Relaxed surfaces of ErBO3 (C2/c)

Miller indices refer to the conventional cell with roughly a = 11.3 Å, b = 6.5 Å, c = 9.5 Å, beta = 112.8°. A slab's termination, or an adsorbate's site, needn't be the most stable one. Unless it was free, the lattice is the bulk crystal's, which may come from another functional.

A (010) slab (24 B, 24 Er and 72 O atoms), relaxed in r2SCAN:
120
Lattice="9.4787 0 0 4.3417 10.336 0 0 0 27.7485" pbc="T T F"
O 5.76 4.697 7.921
O 3.321 5.639 7.921
B 2.922 1.315 8.083
O 4.264 1.327 8.114
O 1.986 2.29 8.109
O 7.095 8.047 8.109
O 4.817 9.009 8.114
B 6.159 9.021 8.083
O 2.37 0 8.235
B 4.541 5.168 8.513
O 7.591 1.158 8.565
O 10.969 9.178 8.565
Er 5.896 2.56 9.032
Er 12.663 7.776 9.032
Er 9.705 0.883 9.073
Er 1.932 4.298 9.073
Er 7.149 6.038 9.073
Er 8.855 9.453 9.073
B 7.109 0 9.353
O 4.096 4.003 9.432
O 4.985 6.333 9.432
O 9.28 5.168 9.686
O 9.626 2.861 10.049
O 8.933 7.475 10.049
O 7.33 3.882 10.073
O 11.23 6.454 10.073
O 5.963 0.493 10.183
O 12.597 9.843 10.183
B 8.736 3.926 10.383
B 9.824 6.41 10.383
B 4.025 3.914 10.9
B 5.057 6.422 10.9
O 1.221 0.508 11.026
O 7.86 9.828 11.026
O 2.593 3.861 11.218
O 6.488 6.475 11.218
O 4.923 2.858 11.283
O 4.158 7.478 11.283
O 4.541 5.168 11.548
B 2.37 0 11.736
O 8.803 4.052 11.877
O 9.757 6.284 11.877
Er 5.136 0.866 12.195
Er 13.424 9.471 12.195
Er 10.558 2.574 12.252
Er 6.544 4.271 12.31
Er 12.016 6.065 12.31
Er 8.002 7.763 12.252
O 2.87 1.122 12.602
O 6.211 9.214 12.602
B 9.28 5.168 12.743
O 7.109 0 13.014
O 9.07 1.295 13.287
O 6.775 2.31 13.293
O 11.785 8.026 13.293
O 9.49 9.041 13.287
O 10.427 4.667 13.451
O 8.133 5.669 13.451
B 7.671 1.243 13.65
B 10.889 9.093 13.65
B 2.932 1.243 14.099
B 6.149 9.093 14.099
O 5.687 4.667 14.297
O 3.394 5.669 14.297
O 4.33 1.295 14.461
O 2.035 2.31 14.456
O 7.046 8.026 14.456
O 4.751 9.041 14.461
O 2.37 0 14.734
B 4.541 5.168 15.006
O 7.609 1.122 15.146
O 10.951 9.214 15.146
Er 1.805 4.271 15.439
Er 7.276 6.065 15.439
Er 5.818 2.574 15.496
Er 3.263 7.763 15.496
Er 0.397 0.866 15.554
Er 8.684 9.471 15.554
O 4.063 4.052 15.871
O 5.018 6.284 15.871
B 7.109 0 16.012
O 9.28 5.168 16.2
O 9.663 2.858 16.465
O 7.333 3.861 16.531
O 11.227 6.475 16.531
O 8.897 7.478 16.465
O 5.96 0.508 16.723
O 12.6 9.828 16.723
B 8.764 3.914 16.848
B 9.796 6.422 16.848
B 3.997 3.926 17.365
B 5.085 6.41 17.365
O 1.224 0.493 17.566
O 7.857 9.843 17.566
O 4.887 2.861 17.699
O 2.59 3.882 17.675
O 6.491 6.454 17.675
O 4.194 7.475 17.699
O 4.541 5.168 18.062
O 8.836 4.003 18.317
O 9.724 6.333 18.317
B 2.37 0 18.395
Er 4.966 0.883 18.675
Er 1.157 2.56 18.717
Er 6.671 4.298 18.676
Er 11.889 6.038 18.676
Er 7.924 7.776 18.717
Er 4.115 9.453 18.675
O 2.851 1.158 19.183
B 9.28 5.168 19.235
O 6.23 9.178 19.183
O 7.109 0 19.514
O 9.003 1.327 19.635
O 6.725 2.29 19.64
O 11.834 8.047 19.64
O 9.557 9.009 19.635
B 7.661 1.315 19.665
B 10.899 9.021 19.665
O 10.499 4.697 19.828
O 8.061 5.639 19.828

A (31-1) slab (24 B, 24 Er and 72 O atoms), relaxed in r2SCAN:
120
Lattice="9.5196 0 0 -4.4511 10.3051 0 0 0 27.7413" pbc="T T F"
O 2.979 6.33 7.941
O 5.363 7.391 7.894
B 6.944 0.394 8.082
O 8.29 0.45 8.109
B 5.806 3.03 8.075
O 4.463 3.057 8.07
O 6.769 3.975 8.117
O 1.583 9.719 8.103
O 6.335 1.7 8.276
B 4.177 6.901 8.513
O -0.83 7.423 8.591
O -1.846 9.71 8.576
Er -2.564 6.107 9.008
Er 1.366 7.693 9.041
Er -4.014 9.397 9.017
Er 4.255 0.748 9.084
Er 8.38 2.572 9.132
Er 3.006 4.405 9.071
O 4.712 5.747 9.442
O 3.681 8.029 9.411
B -1.343 8.56 9.365
O 0.92 3.456 9.68
O 0.514 1.152 10.014
O -1.014 4.763 10.028
O 2.826 2.104 10.056
O 1.307 5.749 10.091
O -2.52 8.065 10.193
O -0.21 9.075 10.202
B 1.438 2.184 10.366
B 0.372 4.704 10.386
B 4.719 5.634 10.907
B 3.632 8.124 10.873
O 5.258 1.225 11.019
O 7.572 2.215 11.031
O 3.769 4.556 11.225
O 2.233 8.194 11.238
O 6.1 5.559 11.302
O 4.564 9.167 11.256
O 4.157 6.868 11.538
B 6.398 1.714 11.748
O 1.361 2.317 11.865
O 0.405 4.553 11.88
Er 3.638 2.57 12.25
Er -3.321 7.744 12.24
Er 0.681 9.426 12.188
Er -0.336 0.807 12.261
Er -1.858 4.362 12.265
Er 2.154 6.043 12.307
O 6.889 0.591 12.6
O 5.931 2.848 12.593
B 0.871 3.425 12.742
O -1.304 8.607 13.013
O 3.555 0.612 13.284
O -1.669 6.298 13.292
O 0.619 7.272 13.3
O -3.213 9.96 13.283
O -0.295 2.921 13.437
O 2.025 3.916 13.457
B -0.769 7.357 13.649
B -1.821 9.869 13.64
B 6.924 0.462 14.101
B 5.873 2.974 14.093
O 3.079 6.415 14.285
O 5.398 7.41 14.304
O 4.484 3.059 14.441
O 6.772 4.032 14.45
O 8.317 0.371 14.458
O 1.549 9.718 14.458
O 6.408 1.724 14.728
B 4.233 6.906 14.999
O -0.827 7.483 15.149
O -1.786 9.74 15.141
Er 2.949 4.288 15.434
Er -1.095 2.587 15.501
Er -2.558 5.969 15.477
Er 1.466 7.761 15.492
Er -4.08 9.524 15.48
Er 4.422 0.905 15.553
O 4.699 5.778 15.862
O 3.742 8.014 15.876
B -1.295 8.617 15.993
O 0.947 3.463 16.203
O -0.996 4.771 16.439
O 0.54 1.164 16.485
O 2.871 2.136 16.503
O 1.335 5.774 16.516
O -2.468 8.116 16.71
O -0.155 9.105 16.722
B 0.385 4.696 16.834
B 1.471 2.207 16.869
B 4.732 5.627 17.355
B 3.666 8.147 17.375
O 5.314 1.256 17.54
O 7.623 2.265 17.548
O 3.796 4.581 17.651
O 6.118 5.568 17.714
O 2.277 8.227 17.685
O 4.59 9.178 17.727
O 4.183 6.874 18.061
O 1.423 2.302 18.33
O 0.392 4.584 18.299
B 6.447 1.771 18.377
Er -3.276 7.759 18.61
Er -0.402 0.934 18.725
Er 3.738 2.637 18.701
Er 7.667 4.224 18.733
Er 2.098 5.926 18.67
Er 0.849 9.583 18.657
O 6.95 0.621 19.165
O 5.933 2.907 19.15
B 0.926 3.429 19.228
O -1.232 8.63 19.465
O 3.521 0.612 19.639
O -1.665 6.356 19.624
O -3.186 9.881 19.632
B -0.703 7.301 19.666
O 0.64 7.274 19.671
B -1.84 9.936 19.659
O -0.259 2.94 19.847
O 2.124 4.001 19.8

A (010) slab (36 B, 36 Er and 108 O atoms), relaxed in r2SCAN with the first 60 atoms held:
180
Lattice="9.4787 0 0 4.3417 10.336 0 0 0 34.2322" pbc="T T F"
B 2.926 1.246 14.124
B 6.155 9.09 14.124
O 5.683 4.664 14.295
O 3.398 5.672 14.295
O 4.327 1.3 14.473
O 2.023 2.31 14.481
O 7.058 8.026 14.481
O 4.754 9.036 14.473
O 2.37 0 14.758
B 4.541 5.168 15.005
O 7.601 1.127 15.121
O 10.958 9.209 15.121
Er 0.378 0.885 15.536
Er 5.825 2.584 15.495
Er 11.271 4.283 15.455
Er 7.288 6.053 15.455
Er 3.256 7.752 15.495
Er 8.703 9.451 15.536
O 4.048 4.041 15.87
O 5.033 6.295 15.87
B 7.109 0 15.985
O 9.28 5.168 16.232
O 9.627 2.858 16.509
O 7.323 3.868 16.517
O 11.237 6.468 16.517
O 8.933 7.478 16.509
O 5.967 0.504 16.695
O 12.593 9.832 16.695
B 8.724 3.922 16.867
B 9.836 6.414 16.867
B 3.984 3.922 17.366
B 5.097 6.414 17.366
O 1.227 0.504 17.537
O 7.854 9.832 17.537
O 4.888 2.858 17.723
O 2.583 3.868 17.715
O 6.498 6.468 17.715
O 4.194 7.478 17.723
O 4.541 5.168 18
B 2.37 0 18.247
O 8.788 4.041 18.362
O 9.772 6.295 18.362
Er 5.118 0.885 18.697
Er 1.085 2.584 18.737
Er 7.996 7.752 18.737
Er 13.442 9.451 18.697
Er 6.532 4.283 18.777
Er 2.549 6.053 18.777
O 2.862 1.127 19.112
O 6.219 9.209 19.112
B 9.28 5.168 19.227
O 7.109 0 19.474
O 9.066 1.3 19.759
O 6.762 2.31 19.751
O 11.798 8.026 19.751
O 9.493 9.036 19.759
O 10.422 4.664 19.937
O 8.138 5.672 19.937
B 7.665 1.246 20.108
B 10.894 9.09 20.108
O 5.761 4.697 7.918
O 3.321 5.639 7.918
B 2.92 1.316 8.088
O 4.262 1.329 8.117
O 1.983 2.289 8.112
O 7.098 8.047 8.112
O 4.819 9.007 8.117
B 6.161 9.02 8.088
O 2.37 0 8.244
B 4.541 5.168 8.51
O 7.592 1.158 8.568
O 10.968 9.178 8.568
Er 5.898 2.559 9.033
Er 12.662 7.777 9.033
Er 9.705 0.882 9.081
Er 1.931 4.3 9.072
Er 7.15 6.036 9.072
Er 8.855 9.454 9.081
B 7.109 0 9.358
O 4.095 4.004 9.427
O 4.986 6.332 9.427
O 9.28 5.168 9.69
O 9.626 2.861 10.055
O 7.33 3.882 10.074
O 11.23 6.454 10.074
O 8.934 7.475 10.055
O 5.962 0.494 10.185
O 12.598 9.842 10.185
B 8.736 3.927 10.387
B 9.824 6.409 10.387
B 4.024 3.914 10.895
B 5.057 6.422 10.895
O 1.221 0.503 11.036
O 7.86 9.833 11.036
O 2.593 3.862 11.215
O 6.488 6.474 11.215
O 4.92 2.858 11.278
O 4.161 7.478 11.278
O 4.541 5.168 11.544
B 2.37 0 11.752
O 8.801 4.054 11.881
O 9.759 6.282 11.881
Er 5.129 0.871 12.198
Er 13.431 9.465 12.198
Er 10.559 2.576 12.253
Er 6.541 4.273 12.309
Er 12.018 6.063 12.309
Er 8.001 7.76 12.253
O 2.862 1.125 12.621
O 6.22 9.211 12.621
B 9.28 5.168 12.748
O 7.109 0 12.994
O 9.068 1.297 13.277
O 6.769 2.31 13.275
O 11.791 8.026 13.275
O 9.492 9.039 13.277
O 10.426 4.665 13.458
O 8.134 5.671 13.458
B 7.666 1.244 13.63
B 10.894 9.092 13.63
B 2.926 1.244 20.602
B 6.155 9.092 20.602
O 5.686 4.665 20.774
O 3.395 5.671 20.774
O 4.329 1.297 20.955
O 2.03 2.31 20.958
O 7.051 8.026 20.958
O 4.752 9.039 20.955
O 2.37 0 21.238
B 4.541 5.168 21.484
O 7.601 1.125 21.612
O 10.959 9.211 21.612
Er 1.802 4.273 21.924
Er 7.279 6.063 21.924
Er 0.389 0.871 22.035
Er 5.82 2.576 21.979
Er 3.261 7.76 21.979
Er 8.692 9.465 22.035
O 4.061 4.054 22.351
O 5.02 6.282 22.351
B 7.109 0 22.481
O 9.28 5.168 22.689
O 9.66 2.858 22.954
O 7.332 3.862 23.017
O 11.228 6.474 23.017
O 8.9 7.478 22.954
O 5.961 0.503 23.196
O 12.599 9.833 23.196
B 8.763 3.914 23.337
B 9.797 6.422 23.337
B 3.996 3.927 23.845
B 5.085 6.409 23.845
O 1.223 0.494 24.048
O 7.858 9.842 24.048
O 4.887 2.861 24.177
O 2.591 3.882 24.158
O 6.49 6.454 24.158
O 4.194 7.475 24.177
O 4.541 5.168 24.542
O 8.834 4.004 24.805
O 9.725 6.332 24.805
B 2.37 0 24.875
Er 4.966 0.882 25.151
Er 1.159 2.559 25.199
Er 6.671 4.3 25.16
Er 11.889 6.036 25.16
Er 7.922 7.777 25.199
Er 4.115 9.454 25.151
O 2.852 1.158 25.664
B 9.28 5.168 25.722
O 6.229 9.178 25.664
O 7.109 0 25.988
B 7.66 1.316 26.144
O 9.001 1.329 26.115
O 6.722 2.289 26.12
O 11.838 8.047 26.12
O 9.559 9.007 26.115
B 10.9 9.02 26.144
O 10.5 4.697 26.314
O 8.06 5.639 26.314

A (31-1) slab (36 B, 36 Er and 108 O atoms), relaxed in r2SCAN with the first 60 atoms held:
180
Lattice="9.5196 0 0 -4.4511 10.3051 0 0 0 34.2165" pbc="T T F"
B 6.931 0.465 14.119
B 5.878 2.979 14.115
O 3.074 6.408 14.275
O 5.389 7.394 14.296
O 8.324 0.386 14.479
O 4.485 3.06 14.459
O 6.786 4.03 14.481
O 1.553 9.717 14.466
O 6.406 1.723 14.749
B 4.224 6.899 14.992
O -0.834 7.472 15.123
O -1.794 9.737 15.122
Er 2.945 4.296 15.444
Er 4.402 0.895 15.534
Er -1.086 2.596 15.489
Er -2.556 5.983 15.494
Er 1.448 7.748 15.489
Er -4.068 9.513 15.485
O 4.69 5.759 15.857
O 3.73 8.024 15.856
B -1.328 8.597 15.987
O 0.941 3.468 16.23
O 0.561 1.161 16.498
O 2.861 2.131 16.52
O -0.977 4.805 16.5
O 1.343 5.779 16.513
O -2.494 8.102 16.683
O -0.179 9.088 16.704
B 1.469 2.212 16.864
B 0.416 4.726 16.86
B 4.723 5.63 17.357
B 3.67 8.145 17.353
O 5.318 1.269 17.512
O 7.633 2.255 17.534
O 3.796 4.577 17.703
O 6.116 5.551 17.717
O 2.277 8.226 17.697
O 4.578 9.196 17.718
O 4.198 6.888 17.987
B 6.467 1.759 18.23
O 1.409 2.332 18.361
O 0.449 4.598 18.359
Er -0.313 0.843 18.732
Er 3.691 2.608 18.727
Er -1.825 4.373 18.722
Er -3.294 7.761 18.727
Er 0.737 9.462 18.682
Er 2.194 6.06 18.772
O 6.933 0.619 19.095
O 5.973 2.884 19.093
B 0.915 3.458 19.225
O -1.267 8.634 19.467
O -1.647 6.326 19.736
O -3.185 9.971 19.737
O 3.586 0.639 19.751
O 0.653 7.296 19.757
O -0.251 2.962 19.92
O 2.064 3.948 19.942
B -0.739 7.377 20.101
B -1.792 9.892 20.097
O 2.98 6.33 7.935
O 5.364 7.39 7.89
B 6.945 0.396 8.085
O 8.291 0.453 8.108
B 5.808 3.03 8.077
O 4.465 3.058 8.067
O 6.772 3.973 8.115
O 1.584 9.721 8.1
O 6.336 1.701 8.288
B 4.178 6.901 8.507
O -0.829 7.425 8.59
O -1.844 9.712 8.577
Er -2.563 6.107 9.005
Er 1.366 7.694 9.036
Er -4.013 9.396 9.014
Er 4.257 0.748 9.091
Er 8.38 2.571 9.136
Er 3.005 4.406 9.064
O 4.711 5.746 9.436
O 3.681 8.029 9.404
B -1.342 8.561 9.365
O 0.922 3.455 9.68
O 0.515 1.152 10.018
O -1.014 4.761 10.03
O 2.828 2.104 10.058
O 1.307 5.749 10.085
O -2.52 8.065 10.19
O -0.207 9.076 10.202
B 1.44 2.184 10.368
B 0.374 4.703 10.385
B 4.718 5.633 10.901
B 3.632 8.125 10.866
O 5.262 1.232 11.033
O 7.572 2.218 11.039
O 3.768 4.556 11.22
O 2.234 8.195 11.232
O 4.561 9.169 11.249
O 6.098 5.554 11.295
O 4.157 6.868 11.53
B 6.402 1.718 11.763
O 1.365 2.317 11.868
O 0.41 4.552 11.88
Er -3.323 7.739 12.238
Er 0.687 9.425 12.19
Er -0.335 0.805 12.259
Er 3.643 2.576 12.253
Er -1.858 4.365 12.262
Er 2.155 6.045 12.302
O 6.895 0.596 12.614
O 5.937 2.853 12.613
B 0.876 3.426 12.743
O -1.305 8.608 12.997
O 3.552 0.614 13.279
O -1.674 6.298 13.273
O 0.618 7.273 13.286
O -3.218 9.954 13.269
O -0.291 2.925 13.439
O 2.027 3.914 13.464
B -0.774 7.354 13.633
B -1.826 9.865 13.627
B 6.964 0.491 20.589
B 5.912 3.002 20.584
O 3.111 6.443 20.753
O 5.43 7.432 20.777
O 8.356 0.403 20.948
O 4.521 3.083 20.93
O 6.813 4.059 20.943
O 1.587 9.742 20.938
O 6.443 1.749 21.22
B 4.263 6.93 21.473
O -0.798 7.503 21.604
O -1.757 9.761 21.602
Er 2.984 4.311 21.915
Er 4.452 0.931 22.026
Er -1.058 2.618 21.979
Er -2.523 5.992 21.955
Er 1.496 7.781 21.964
Er -4.046 9.552 21.958
O 4.729 5.804 22.337
O 3.774 8.039 22.349
B -1.264 8.639 22.454
O 0.982 3.489 22.687
O -0.959 4.802 22.922
O 0.578 1.188 22.967
O 2.905 2.161 22.984
O 1.371 5.801 22.996
O -2.433 8.139 23.177
O -0.123 9.125 23.184
B 0.421 4.724 23.316
B 1.507 2.232 23.351
B 4.765 5.653 23.831
B 3.698 8.173 23.848
O 5.346 1.28 24.014
O 7.659 2.292 24.027
O 3.832 4.607 24.131
O 6.152 5.595 24.186
O 2.31 8.252 24.158
O 4.624 9.204 24.199
O 4.217 6.901 24.536
O 1.458 2.327 24.813
O 0.428 4.61 24.781
B 6.481 1.795 24.852
Er -3.241 7.786 25.081
Er 0.881 9.608 25.126
Er -0.368 0.96 25.202
Er 3.773 2.663 25.181
Er -1.818 4.249 25.212
Er 2.133 5.951 25.152
O 6.983 0.644 25.639
O 5.968 2.931 25.627
B 0.961 3.456 25.71
O -1.197 8.656 25.929
O 3.555 0.636 26.117
O -1.633 6.383 26.102
B -0.669 7.326 26.14
O 0.673 7.299 26.149
O -3.152 9.904 26.108
B -1.806 9.961 26.132
O -0.226 2.966 26.326
O 2.159 4.027 26.282

A (010) slab (24 B, 24 Er and 72 O atoms), relaxed in r2SCAN+rVV10:
120
Lattice="9.4677 0 0 4.3217 10.3108 0 0 0 27.7124" pbc="T T F"
O 5.748 4.683 7.916
O 3.308 5.628 7.916
B 2.916 1.315 8.089
O 4.258 1.326 8.111
O 1.978 2.286 8.107
O 7.078 8.025 8.107
O 4.798 8.984 8.111
B 6.139 8.996 8.089
O 2.367 0 8.254
B 4.528 5.155 8.506
O 7.58 1.159 8.559
O 10.943 9.152 8.559
Er 5.885 2.554 9.029
Er 12.638 7.757 9.029
Er 9.692 0.881 9.068
Er 1.92 4.29 9.07
Er 7.136 6.021 9.07
Er 8.831 9.43 9.068
B 7.101 0 9.347
O 4.083 3.992 9.424
O 4.972 6.319 9.424
O 9.262 5.155 9.68
O 9.611 2.852 10.043
O 8.913 7.459 10.043
O 7.313 3.872 10.068
O 11.21 6.439 10.068
O 5.957 0.491 10.177
O 12.567 9.82 10.177
B 8.719 3.915 10.378
B 9.804 6.396 10.378
B 4.013 3.903 10.891
B 5.043 6.408 10.891
O 1.217 0.508 11.013
O 7.838 9.803 11.013
O 2.582 3.852 11.21
O 6.474 6.459 11.21
O 4.912 2.848 11.273
O 4.144 7.463 11.273
O 4.528 5.155 11.54
B 2.367 0 11.721
O 8.786 4.039 11.869
O 9.737 6.272 11.869
Er 5.129 0.862 12.184
Er 10.542 2.568 12.241
Er 7.981 7.743 12.241
Er 13.394 9.449 12.184
Er 6.531 4.263 12.295
Er 11.993 6.048 12.295
O 2.866 1.122 12.586
O 6.19 9.189 12.586
B 9.262 5.155 12.732
O 7.101 0 12.996
O 9.061 1.292 13.271
O 6.766 2.307 13.274
O 11.758 8.004 13.274
O 9.463 9.018 13.271
O 10.409 4.655 13.438
O 8.115 5.656 13.438
B 7.661 1.242 13.632
B 10.862 9.069 13.632
B 2.928 1.242 14.08
B 6.128 9.069 14.08
O 5.675 4.655 14.274
O 3.381 5.656 14.274
O 4.327 1.292 14.441
O 2.032 2.307 14.438
O 7.024 8.004 14.438
O 4.729 9.018 14.441
O 2.367 0 14.716
B 4.528 5.155 14.98
O 7.6 1.122 15.126
O 10.924 9.189 15.126
Er 1.797 4.263 15.418
Er 7.259 6.048 15.418
Er 0.395 0.862 15.529
Er 5.809 2.568 15.471
Er 3.247 7.743 15.471
Er 8.66 9.449 15.529
O 4.052 4.039 15.843
O 5.003 6.272 15.843
B 7.101 0 15.991
O 9.262 5.155 16.172
O 9.646 2.848 16.439
O 8.878 7.463 16.439
O 7.316 3.852 16.503
O 11.207 6.459 16.503
O 5.951 0.508 16.699
O 12.572 9.803 16.699
B 8.747 3.903 16.821
B 9.776 6.408 16.821
B 3.985 3.915 17.334
B 5.07 6.396 17.334
O 1.223 0.491 17.535
O 7.833 9.82 17.535
O 2.579 3.872 17.644
O 6.476 6.439 17.644
O 4.877 2.852 17.669
O 4.179 7.459 17.669
O 4.528 5.155 18.032
O 8.817 3.992 18.288
O 9.706 6.319 18.288
B 2.367 0 18.365
Er 4.958 0.881 18.645
Er 6.654 4.29 18.643
Er 11.87 6.021 18.643
Er 4.097 9.43 18.645
Er 1.151 2.554 18.683
Er 7.904 7.757 18.683
O 2.846 1.159 19.154
B 9.262 5.155 19.206
O 6.209 9.152 19.154
O 7.101 0 19.459
B 7.65 1.315 19.624
O 8.992 1.326 19.601
O 6.712 2.286 19.606
O 11.811 8.025 19.606
O 9.531 8.984 19.601
B 10.873 8.996 19.624
O 10.482 4.683 19.797
O 8.041 5.628 19.797

A (31-1) slab (24 B, 24 Er and 72 O atoms), relaxed in r2SCAN+rVV10:
120
Lattice="9.5089 0 0 -4.432 10.2795 0 0 0 27.704" pbc="T T F"
O 2.98 6.314 7.934
O 5.367 7.372 7.889
B 6.936 0.392 8.086
O 8.283 0.446 8.107
O 4.46 3.048 8.067
B 5.803 3.024 8.079
O 6.766 3.968 8.114
O 1.591 9.694 8.097
O 6.333 1.698 8.291
B 4.18 6.884 8.505
O -0.819 7.402 8.586
O -1.834 9.688 8.57
Er -2.555 6.091 9.006
Er 1.372 7.676 9.037
Er -3.999 9.373 9.014
Er 4.25 0.746 9.075
Er 8.377 2.567 9.122
Er 3.004 4.393 9.067
O 4.712 5.73 9.434
O 3.684 8.012 9.402
B -1.332 8.538 9.358
O 0.924 3.449 9.672
O 0.516 1.148 10.007
O 2.828 2.099 10.048
O -1.009 4.754 10.021
O 1.314 5.739 10.085
O -2.507 8.046 10.188
O -0.2 9.052 10.196
B 1.441 2.177 10.359
B 0.377 4.695 10.38
B 4.72 5.619 10.899
B 3.637 8.107 10.863
O 5.254 1.222 11.005
O 7.569 2.211 11.019
O 3.768 4.544 11.218
O 2.239 8.177 11.229
O 4.57 9.148 11.245
O 6.101 5.543 11.291
O 4.162 6.852 11.53
B 6.394 1.71 11.733
O 1.365 2.309 11.856
O 0.409 4.544 11.87
Er -0.336 0.809 12.247
Er 3.638 2.565 12.237
Er -3.306 7.726 12.226
Er 0.692 9.404 12.177
Er -1.85 4.347 12.251
Er 2.16 6.027 12.292
O 6.884 0.587 12.583
O 5.926 2.844 12.576
B 0.874 3.416 12.731
O -1.292 8.586 12.994
O 3.554 0.613 13.267
O -1.658 6.28 13.273
O 0.63 7.252 13.282
O -3.197 9.939 13.264
O -0.293 2.912 13.422
O 2.027 3.906 13.445
B -0.758 7.336 13.629
B -1.806 9.847 13.621
B 6.918 0.459 14.083
B 5.87 2.969 14.075
O 3.085 6.399 14.259
O 5.406 7.393 14.282
O 8.309 0.367 14.44
O 4.482 3.053 14.422
O 6.77 4.025 14.431
O 1.558 9.692 14.437
O 6.404 1.72 14.71
B 4.238 6.889 14.973
O -0.814 7.462 15.128
O -1.772 9.718 15.121
Er 2.952 4.278 15.412
Er 4.421 0.901 15.527
Er -1.091 2.579 15.478
Er -2.546 5.958 15.453
Er 1.475 7.74 15.467
Er -4.06 9.497 15.457
O 4.703 5.762 15.834
O 3.747 7.996 15.848
B -1.281 8.595 15.971
O 0.95 3.453 16.174
O -0.988 4.763 16.413
O 0.543 1.157 16.459
O 2.873 2.128 16.475
O 1.344 5.761 16.486
O -2.457 8.094 16.685
O -0.141 9.083 16.699
B 1.475 2.199 16.841
B 0.392 4.686 16.805
B 4.736 5.61 17.324
B 3.672 8.128 17.345
O 5.312 1.254 17.508
O 7.62 2.26 17.516
O 3.798 4.567 17.619
O 6.121 5.551 17.683
O 2.285 8.206 17.656
O 4.597 9.158 17.697
O 4.188 6.856 18.031
B 6.444 1.767 18.346
O 1.429 2.294 18.302
O 0.4 4.575 18.27
Er 2.108 5.912 18.637
Er -3.265 7.738 18.582
Er 0.862 9.559 18.629
Er -0.397 0.932 18.69
Er 3.74 2.629 18.667
Er 7.667 4.214 18.698
O 6.946 0.617 19.134
O 5.931 2.903 19.118
B 0.933 3.422 19.199
O -1.22 8.608 19.413
O 3.522 0.611 19.607
O -1.654 6.337 19.59
B -0.69 7.281 19.625
O 0.652 7.257 19.637
O -3.17 9.859 19.597
B -1.824 9.913 19.618
O -0.254 2.933 19.815
O 2.132 3.992 19.77
